Relaxed surfaces of Ag4FeIr3S8O32 (C2/m)

Miller indices refer to the conventional cell with roughly a = 15.9 Å, b = 10.3 Å, c = 7.3 Å, beta = 93.2°. A slab's termination, or an adsorbate's site, needn't be the most stable one. Unless it was free, the lattice is the bulk crystal's, which may come from another functional.

A (001) slab (8 Ag, 2 Fe, 6 Ir, 64 O and 16 S atoms, net moment 10 μB), relaxed in r2SCAN with the first 36 atoms held:
96
Lattice="9.5292 0 0 -3.9098 8.6902 0 0 0 29.0127" pbc="T T F"
O 1.107 0.938 12.305
O 5.219 7.296 12.305
O 5.869 0.913 12.363
S 2.508 1.46 12.415
S 7.28 1.455 12.441
O 2.424 2.974 12.363
O 7.195 2.963 12.363
O -0.866 5.276 12.357
O 3.902 5.26 12.363
S 0.551 5.805 12.416
S 5.317 5.804 12.415
O 0.453 7.315 12.357
O 3.08 1.074 13.679
O 7.825 1.102 13.729
O 1.129 5.432 13.68
O 5.904 5.44 13.679
Ag -1.689 4.173 14.506
Ag 3.076 4.173 14.506
Ag -3.643 8.518 14.506
Ag 1.121 8.518 14.506
O 0.248 2.906 15.334
O 5.023 2.914 15.332
O -1.673 7.244 15.284
O 3.072 7.272 15.334
S 0.835 2.542 16.598
S 5.601 2.54 16.597
O 2.25 3.086 16.649
O 3.728 5.372 16.649
S -1.128 6.891 16.572
S 3.644 6.886 16.598
O 5.7 1.031 16.656
O 0.934 1.05 16.708
O 7.018 3.07 16.656
O -1.043 5.383 16.65
O 0.283 7.433 16.65
O 5.045 7.408 16.708
Ag 2.87 4.306 7.411
Ag -3.813 8.628 7.493
O 0.078 3 7.943
O 2.915 7.388 7.943
O 4.747 3.093 8.032
O -1.923 7.406 7.96
O 5.435 1.209 9.344
S 0.579 2.703 9.258
S 5.347 2.704 9.293
O 6.747 3.238 9.344
O -1.303 5.557 9.34
S -1.371 7.049 9.257
S 3.392 7.053 9.258
O 0.017 7.598 9.34
O 0.692 1.214 9.431
O 1.999 3.251 9.354
O 3.475 5.533 9.354
O 4.796 7.561 9.431
O -0.149 3.202 10.438
O 2.638 7.512 10.438
O -2.158 7.557 10.407
O 4.632 3.167 10.516
Ir -1.832 4.265 10.835
Ir 0.979 8.611 10.835
Ir 2.951 4.254 10.863
Fe -3.757 8.591 10.896
O 3.221 1.016 11.195
O 1.259 5.348 11.197
O 6.014 5.336 11.195
O 8.039 0.963 11.275
O -1.876 7.375 17.744
O 0.131 3.022 17.815
O 4.901 2.993 17.819
O 2.918 7.331 17.815
Ir -1.565 4.095 18.142
Ir 1.243 8.437 18.142
Ir 3.22 4.08 18.178
Fe -3.495 8.422 18.21
O 3.493 0.85 18.49
O 6.278 5.156 18.49
O 1.541 5.166 18.585
O 8.307 0.79 18.676
O 1.379 0.783 19.598
O 6.094 0.769 19.644
O 7.418 2.818 19.644
O -0.622 5.119 19.647
O 5.471 7.111 19.598
O 0.696 7.157 19.647
S 2.769 1.3 19.713
O 2.702 2.797 19.681
O 4.178 5.079 19.681
S 5.57 5.632 19.713
S 7.507 1.308 19.785
S 0.801 5.644 19.761
O 3.352 0.881 20.973
O 6.192 5.272 20.973
O 7.935 1.031 21.133
O 1.28 5.335 21.081
Ag -1.477 4.028 21.593
Ag 1.341 8.384 21.593

A (100) slab (8 Ag, 2 Fe, 6 Ir, 64 O and 16 S atoms, net moment 14 μB), relaxed in r2SCAN with the first 44 atoms held:
96
Lattice="7.3133 0 0 0 10.3488 0 0 0 30.3889" pbc="T T F"
O 4.83 1.361 11.393
O 4.771 3.786 11.396
O 4.771 6.563 11.396
O 4.83 8.987 11.393
S 4.92 2.586 12.283
S 4.92 7.763 12.283
O 6.212 2.6 12.918
O 6.212 7.749 12.918
O 3.056 0 13.221
O 3.738 2.569 13.179
O 2.976 5.174 13.154
O 3.738 7.78 13.179
O 0.579 0 13.478
O 0.532 5.174 13.508
S 1.872 0 14.11
S 1.846 5.174 14.101
O 1.97 1.214 15.01
O 1.963 3.954 14.987
O 1.963 6.395 14.987
O 1.97 9.135 15.01
Ir 3.483 2.587 15.194
Ag 7.14 2.587 15.194
Ir 3.483 7.762 15.194
Ag 7.14 7.762 15.194
O 5.003 1.221 15.402
O 4.996 3.96 15.379
O 4.996 6.388 15.379
O 5.003 9.128 15.402
S 5.12 0 16.288
S 5.094 5.174 16.279
O 6.435 0 16.881
O 6.387 5.174 16.911
O 3.991 0 17.235
O 3.229 2.605 17.21
O 3.91 5.174 17.168
O 3.229 7.743 17.21
O 0.754 2.575 17.471
O 0.754 7.774 17.471
S 2.046 2.588 18.106
S 2.046 7.761 18.106
O 2.195 1.389 18.993
O 2.137 3.813 18.995
O 2.137 6.536 18.995
O 2.195 8.96 18.993
O 4.816 1.001 7.281
O 5.375 6.352 7.315
O 5.135 3.902 7.379
O 4.429 9.014 7.461
Ag 6.795 2.149 7.891
S 5.364 5.065 8.18
Ir 3.902 7.303 8.18
S 4.743 10.307 8.28
O 1.759 2.34 8.731
O 2.203 8.037 8.84
O 6.506 5.03 9.044
O 4.045 5.462 8.999
O 5.98 10.108 9.01
O 3.556 0.165 9.173
O 0.08 7.714 9.978
S 1.423 2.55 10.125
S 1.489 7.815 10.166
O 7.301 2.689 10.341
O 2.093 3.799 10.652
O 2.039 6.592 10.806
O 1.839 1.405 11.04
O 1.792 9.017 11.019
Ir 3.319 0.023 11.179
Ag 6.948 0.033 11.238
Fe 3.362 5.149 11.163
Ag 6.994 5.153 11.352
Ag 7.285 10.327 19.037
Ag 0.018 5.207 19.15
Ir 3.647 5.197 19.21
Fe 3.605 10.323 19.226
O 5.128 6.58 19.349
O 5.175 3.842 19.37
O 4.927 1.418 19.583
O 4.874 8.974 19.737
O 6.978 7.863 20.048
S 5.477 2.64 20.222
S 5.543 7.724 20.264
O 6.887 2.539 20.411
O 3.41 5.34 21.216
O 0.461 10.204 21.345
O 2.921 0.288 21.39
O 0.987 4.934 21.378
O 4.763 2.863 21.549
O 5.207 7.515 21.658
S 2.223 5.133 22.109
Ir 3.064 2.129 22.209
S 1.602 10.239 22.209
Ag 0.171 7.323 22.498
O 2.537 3.839 22.928
O 1.831 9.077 23.01
O 1.591 1.178 23.074
O 2.15 6.176 23.108

A (001) slab (8 Ag, 2 Fe, 6 Ir, 64 O and 16 S atoms, net moment 7.4 μB), relaxed in r2SCAN with the first 36 atoms held:
96
Lattice="9.5292 0 0 -3.9098 8.6902 0 0 0 28.2352" pbc="T T F"
O 1.107 0.938 12.305
O 5.219 7.296 12.305
O 5.869 0.913 12.363
S 2.508 1.46 12.415
S 7.28 1.455 12.441
O 2.424 2.974 12.363
O 7.195 2.963 12.363
O -0.866 5.276 12.357
O 3.902 5.26 12.363
S 0.551 5.805 12.416
S 5.317 5.804 12.415
O 0.453 7.315 12.357
O 3.08 1.074 13.679
O 7.825 1.102 13.729
O 1.129 5.432 13.68
O 5.904 5.44 13.679
Ag -1.689 4.173 14.506
Ag 3.076 4.173 14.506
Ag -3.643 8.518 14.506
Ag 1.121 8.518 14.506
O 0.248 2.906 15.334
O 5.023 2.914 15.332
O -1.673 7.244 15.284
O 3.072 7.272 15.334
S 0.835 2.542 16.598
S 5.601 2.54 16.597
O 2.25 3.086 16.649
O 3.728 5.372 16.649
S -1.128 6.891 16.572
S 3.644 6.886 16.598
O 5.7 1.031 16.656
O 0.934 1.05 16.708
O 7.018 3.07 16.656
O -1.043 5.383 16.65
O 0.283 7.433 16.65
O 5.045 7.408 16.708
Ag 2.84 4.326 7.336
Ag -1.966 4.388 7.317
Ag 0.811 8.683 7.317
Ag -3.658 8.527 7.363
O -1.708 7.266 7.808
O 0.06 3.236 7.937
O 2.693 7.308 7.937
O 4.823 3.043 7.954
O 0.619 1.266 9.22
S 0.581 2.749 9.213
S -1.315 7.012 9.207
S 3.351 7.032 9.213
O 4.718 7.606 9.22
O 5.45 1.19 9.331
S 5.357 2.698 9.267
O 2.017 3.239 9.324
O 6.771 3.232 9.331
O -1.242 5.51 9.34
O 3.493 5.522 9.324
O 0.085 7.562 9.34
O -2.166 7.563 10.234
O -0.118 3.189 10.433
O 4.632 3.167 10.449
O 2.662 7.49 10.433
Ir -1.812 4.246 10.865
Ir 2.946 4.257 10.861
Fe -3.814 8.628 10.85
Ir 1.004 8.6 10.865
O 3.242 1.013 11.188
O 7.988 0.997 11.238
O 1.259 5.348 11.189
O 6.025 5.318 11.188
O -1.881 7.378 17.723
O 0.139 3.032 17.806
O 4.893 2.998 17.803
O 2.911 7.32 17.806
Ir -1.564 4.092 18.154
Ir 3.2 4.093 18.154
Ir 1.246 8.437 18.154
Fe -3.524 8.441 18.282
O 3.507 0.864 18.422
O 6.27 5.138 18.422
O 1.519 5.18 18.424
O 8.277 0.81 18.502
O 1.409 0.777 19.563
O 6.085 0.798 19.556
O 2.623 2.824 19.55
O 7.389 2.813 19.556
O -0.631 5.15 19.554
O 4.12 5.14 19.55
O 5.489 7.087 19.563
O 0.664 7.152 19.554
S 2.8 1.306 19.683
S 7.517 1.301 19.687
S 0.806 5.641 19.669
S 5.577 5.6 19.683
O 3.432 0.975 20.902
O 6.138 5.161 20.902
O 1.376 5.272 20.905
O 8.041 0.962 20.955

A (201) slab (8 Ag, 2 Fe, 6 Ir, 64 O and 16 S atoms, net moment 9.8 μB), relaxed in r2SCAN with the first 32 atoms held:
96
Lattice="10.3488 0 0 -5.1744 11.0721 0 0 0 24.4396" pbc="T T F"
S 0 8.411 10.477
S 5.174 8.386 10.489
Ag 0 0.953 10.902
Ag 5.174 0.953 10.902
Ir -2.587 6.489 10.902
Ir 2.587 6.489 10.902
S 0 4.591 11.316
S 5.174 4.567 11.327
O 0 3.24 11.812
O 5.174 3.229 11.866
O -1.214 5.308 11.867
O 1.214 5.308 11.867
O 3.954 5.287 11.856
O 6.395 5.287 11.856
O 0 8.314 11.948
O 5.174 8.209 11.959
O -2.605 7.768 12.48
O 2.605 7.768 12.48
O 2.6 1.674 12.637
O 7.749 1.674 12.637
O -1.389 10.65 12.625
O 1.389 10.65 12.625
O -3.813 10.688 12.581
O 3.813 10.688 12.581
S 2.586 0.321 13.131
S 7.763 0.321 13.131
Ag 2.587 3.959 13.542
Ag 7.762 3.959 13.542
Fe 0 9.495 13.542
Ir 5.174 9.495 13.542
S -2.588 7.597 13.954
S 2.588 7.597 13.954
O 2.141 1.7 7.039
O 8.208 1.7 7.039
O -1.374 4.685 7.344
O 1.374 4.685 7.344
O 3.79 4.673 7.352
O 6.559 4.673 7.352
O -2.592 6.777 7.473
O 2.592 6.777 7.473
S 2.585 5.393 7.875
S 7.764 5.393 7.875
Fe 5.174 3.583 8.249
Ir 0 3.509 8.319
S 2.468 1.586 8.432
S 7.88 1.586 8.432
Ag -2.606 9.101 8.375
Ag 2.606 9.101 8.375
O 3.807 2.232 8.768
O 6.541 2.232 8.768
O 2.527 0.231 8.987
O 7.822 0.231 8.987
O 1.399 2.336 9.263
O 8.95 2.336 9.263
O 2.593 5.185 9.363
O 7.756 5.185 9.363
O 0 4.789 9.832
O 5.174 4.656 9.859
O -1.22 7.693 9.946
O 1.22 7.693 9.946
O 3.961 7.67 9.938
O 6.388 7.67 9.938
O 0 9.751 9.933
O 5.174 9.737 9.986
O -2.591 6.24 14.449
O 2.591 6.24 14.449
O -3.812 8.304 14.504
O -1.391 8.324 14.468
O 1.391 8.324 14.468
O 3.812 8.304 14.504
O 2.572 0.132 14.622
O 7.777 0.132 14.622
O 0 10.678 15.095
O 5.174 10.79 15.089
O 3.948 2.586 15.247
O 6.4 2.586 15.247
O 1.229 2.618 15.271
O 9.12 2.618 15.271
O 5.174 4.626 15.426
O 0 4.657 15.464
S 5.174 3.245 15.908
S 0 3.273 15.936
Ag 5.174 6.841 16
Ag 0 6.893 16.022
Ir 2.585 1.362 16.167
Ir 7.764 1.362 16.167
S 0 10.531 16.576
S 5.174 10.554 16.568
O 0 9.159 17.027
O 5.174 9.17 16.965
O 1.213 0.182 17.12
O 3.956 0.165 17.105
O 6.393 0.165 17.105
O 9.136 0.182 17.12
O 5.174 3.042 17.328
O 0 3.058 17.353

A (11-1) slab (8 Ag, 2 Fe, 6 Ir, 64 O and 16 S atoms, net moment 10 μB), relaxed in r2SCAN with the first 40 atoms held:
96
Lattice="9.5292 0 0 3.6435 11.2223 0 0 0 25.678" pbc="T T F"
O 7.546 3.868 10.944
O 2.778 3.86 10.959
O 3.513 6.647 10.999
O 8.275 6.662 10.986
S 4.195 3.42 11.259
S 8.96 3.422 11.258
Ag 0 0 11.438
Ag 4.765 0 11.438
Ir 1.822 5.611 11.438
Ir 6.586 5.611 11.438
S 4.212 7.8 11.618
S 8.978 7.802 11.617
O 4.898 4.56 11.89
O 9.66 4.575 11.877
O 5.627 7.354 11.933
O 10.395 7.362 11.917
O 4.096 2.312 12.286
O 8.862 2.361 12.313
O 3.625 8.347 12.814
O 8.401 8.342 12.82
O 6.458 10.815 12.878
O 11.202 10.761 12.858
O 2.334 5.61 13.427
O 7.106 5.619 13.421
O 0.841 0.591 13.832
O 5.603 0.572 13.772
O 6.303 3.373 13.809
O 1.496 3.385 13.899
S 2.242 0.123 14.088
S 7.013 0.11 14.065
Ir 4.631 2.313 14.267
Fe 9.396 2.313 14.267
Ag 6.453 7.924 14.267
Ag 11.218 7.924 14.267
S 7.021 4.504 14.446
S 2.249 4.516 14.469
O 7.767 1.241 14.635
O 2.96 1.254 14.725
O 8.422 4.035 14.702
O 3.66 4.054 14.762
O 11.415 6.033 7.154
O 6.834 6.266 7.236
O 2.636 1.048 7.911
O 7.321 1.084 7.863
O 10.095 10.066 7.978
O 4.82 7.212 8.214
O 9.549 7.182 8.158
O 5.477 9.994 8.158
S 10.961 6.679 8.341
S 6.226 6.733 8.435
O 12.395 10.506 8.551
Ag 2.008 3.124 8.688
Ag 6.781 3.103 8.725
Fe 3.927 8.892 8.68
Ir 8.605 8.905 8.662
S 10.998 11.082 8.654
O 11.776 7.831 8.807
S 6.186 11.138 8.827
O 6.92 7.852 9.142
O 7.607 10.642 9.14
O 6.129 5.575 9.439
O 10.923 5.608 9.44
O 4.76 2.882 10.046
O 7.022 0.047 10.059
O 1.932 0.28 10.099
O 9.535 2.882 10.051
O 4.311 8.887 10.586
O 9.061 8.943 10.6
O 5.823 10.187 15.095
O 10.586 10.2 15.089
O 6.459 5.03 15.665
O 1.724 5.08 15.691
O 9.334 7.609 15.663
O 4.097 7.936 15.662
O 9.833 2.198 16.214
O 4.933 2.361 16.296
O 7.27 8.479 16.543
O 7.986 11.207 16.498
O 12.764 11.134 16.596
Ag 9.206 4.872 16.902
S 8.677 7.977 16.908
Ag 4.447 4.7 17.029
Ir 6.281 10.211 17.023
O 6.504 0.768 17.121
S 3.899 8.019 17.099
Ir 11.033 10.151 17.067
S 5.045 1.11 17.184
S 9.765 1.097 17.256
O 11.971 8.423 17.396
O 1.671 0.696 17.523
O 9.368 9.108 17.633
O 4.753 9.1 17.733
O 4.1 6.777 17.829
O 8.528 6.85 17.823
O 9.132 1.567 18.442
O 4.567 1.428 18.487
